Relaxed point defects in AgAlSe2 (I-42d)

Each is one defect in a periodic cell, named by the atoms that it adds and removes. Nearby atoms may have rearranged, and its site needn't be the most stable one. Unless it was free, the lattice is the bulk crystal's, which may come from another functional.

Al in place of one Ag atom (Ag11Al13Se24, charge +2), loosely relaxed in r2SCAN:
48
Lattice="-9.0043 3.0014 -5.4641 -3.0014 9.0043 5.4641 3.0014 9.0043 -5.4641" pbc="T T T"
Ag -6.01 9.013 -8.189
Al -3.013 11.903 -8.147
Se -7.52 7.296 -6.838
Se -4.522 10.688 -6.776
Se -7.473 13.309 -6.827
Al -6.031 5.988 -5.533
Ag -9.006 9.041 -5.457
Ag -8.984 15.008 -5.452
Ag -3.078 8.917 -5.384
Al -6.012 12.012 -5.433
Al -0.022 12.001 -5.411
Al -6.014 18.028 -5.392
Se -7.409 4.35 -4.189
Se 1.416 7.638 -4.204
Se -7.314 10.521 -4.085
Se -1.301 10.484 -4.116
Se -4.721 13.53 -4.107
Se -7.3 16.521 -4.078
Se -4.832 7.416 -4.045
Ag -9.013 6.008 -2.755
Ag -3.007 6.005 -2.747
Al -6.051 9.013 -2.727
Al 0.018 9.082 -2.716
Ag -8.994 12.028 -2.701
Ag -3.036 12.003 -2.742
Al -5.997 15.012 -2.731
Ag -2.993 17.983 -2.715
Se -4.481 4.234 -1.403
Se -1.463 7.717 -1.435
Se -7.598 7.767 -1.381
Se -4.514 10.273 -1.384
Se -1.483 13.71 -1.391
Se -1.365 1.614 -1.28
Se -10.649 10.412 -1.28
Se -7.486 13.719 -1.347
Se -4.507 16.301 -1.337
Ag -6.026 6.007 -0.051
Al -2.983 8.994 -0.075
Al -2.971 14.999 -0.071
Ag -5.925 12.038 0.019
Se -4.3 7.521 1.298
Se -1.691 10.465 1.325
Se -1.724 4.532 1.36
Se -7.69 10.519 1.37
Se -4.204 13.542 1.395
Al -3.081 6.018 2.671
Al -2.907 11.989 2.67
Al -3.003 9.008 5.454

Al in place of one Ag atom (Ag11Al13Se24, charge +1, atomic moments summing to 0.5 μB), relaxed in r2SCAN:
48
Lattice="-9.0043 3.0014 -5.4641 -3.0014 9.0043 5.4641 3.0014 9.0043 -5.4641" pbc="T T T"
Ag -6.002 9.04 -8.217
Al -3.035 11.944 -8.19
Se -7.505 7.301 -6.852
Se -4.518 10.711 -6.791
Se -7.491 13.306 -6.811
Al -6.049 5.974 -5.508
Ag -3.015 15.009 -5.453
Ag -3.036 8.953 -5.413
Al -6.016 12.007 -5.433
Al -0.093 12.096 -5.448
Ag -9.001 15.007 -5.426
Al -5.926 17.926 -5.406
Se -7.412 4.346 -4.221
Se 1.381 7.639 -4.183
Se -4.796 7.443 -4.094
Se -7.304 10.507 -4.078
Se -1.298 10.517 -4.113
Se -4.731 13.507 -4.077
Se -7.278 16.493 -4.06
Ag -9.016 5.976 -2.782
Ag -2.993 6.015 -2.758
Al -6.022 8.992 -2.733
Al 0.008 9.073 -2.725
Ag -9.021 12.003 -2.691
Ag -3.02 12.005 -2.72
Al -6.001 14.993 -2.701
Se -4.564 4.315 -1.423
Se -7.509 7.674 -1.394
Se -1.478 7.734 -1.408
Se -4.514 10.263 -1.366
Se -1.48 13.727 -1.367
Se -4.494 16.299 -1.351
Se -1.524 1.813 -1.311
Se -10.461 10.227 -1.286
Se -7.504 13.709 -1.338
Ag 0.002 6.021 -0.004
Al -2.995 8.992 -0.026
Ag -5.968 12.006 0.028
Al -2.962 15.031 -0.039
Se -1.732 4.527 1.362
Se -4.27 7.507 1.365
Se -7.699 10.487 1.393
Se -1.726 10.484 1.372
Se -4.232 13.548 1.356
Al -3.008 6.009 2.728
Al -2.977 12.026 2.699
Ag -5.953 9.012 2.781
Al -3.026 8.984 5.203
